Relaxed surfaces of SrMgB2O5 (Pbca)

Miller indices refer to the conventional cell with roughly a = 12.3 Å, b = 11.3 Å, c = 5.5 Å. A slab's termination, or an adsorbate's site, needn't be the most stable one. Unless it was free, the lattice is the bulk crystal's, which may come from another functional.

A (010) slab (16 B, 8 Mg, 40 O and 8 Sr atoms), relaxed in r2SCAN:
72
Lattice="5.5268 0 0 0 12.424 0 0 0 25.6085" pbc="T T F"
O 4.401 2.871 7.869
O 3.889 9.083 7.869
O 3.149 0.872 8.252
O 0.837 5.051 8.305
O 5.141 7.084 8.252
O 1.927 11.263 8.305
Sr 3.522 5.164 8.399
Sr 4.768 11.376 8.399
B 1.914 0.19 8.462
B 3.401 2.243 8.506
B 0.849 6.402 8.462
B 4.889 8.455 8.506
O 0.814 0.915 8.804
Mg 0.624 3.038 8.767
O 1.949 7.127 8.804
Mg 2.139 9.25 8.767
O 2.59 2.933 9.392
O 0.174 9.145 9.392
O 5.409 3.234 10.622
O 2.882 9.446 10.622
O 3.623 5.319 10.888
O 4.667 11.531 10.888
Mg 3.461 3.237 11.316
B 4.696 6.002 11.348
Mg 4.829 9.449 11.316
B 3.594 12.214 11.348
Sr 0.739 1.025 11.384
Sr 2.025 7.237 11.384
B 0.625 3.963 11.508
B 2.139 10.175 11.508
O 3.587 1.124 11.642
O 0.395 5.344 11.632
O 4.704 7.336 11.642
O 2.368 11.556 11.632
O 1.6 3.385 12.261
O 1.163 9.597 12.261
O 4.363 3.385 13.348
O 3.927 9.597 13.348
O 0.823 1.124 13.966
O 3.159 5.344 13.977
O 1.94 7.336 13.966
O 5.132 11.556 13.977
B 3.388 3.963 14.1
B 4.902 10.175 14.1
Sr 3.502 1.025 14.225
Sr 4.788 7.237 14.225
Mg 0.698 3.237 14.293
B 1.933 6.002 14.261
Mg 2.066 9.449 14.293
B 0.831 12.214 14.261
O 0.86 5.319 14.721
O 1.904 11.531 14.721
O 2.645 3.234 14.986
O 0.118 9.446 14.986
O 5.353 2.933 16.216
O 2.937 9.145 16.216
O 3.577 0.915 16.804
Mg 3.388 3.038 16.842
O 4.713 7.127 16.804
Mg 4.903 9.25 16.842
B 4.678 0.19 17.146
B 0.638 2.243 17.102
B 3.613 6.402 17.146
B 2.125 8.455 17.102
Sr 0.759 5.164 17.21
Sr 2.005 11.376 17.21
O 3.6 5.051 17.303
O 4.69 11.263 17.303
O 0.386 0.872 17.357
O 2.378 7.084 17.357
O 1.638 2.871 17.739
O 1.125 9.083 17.739
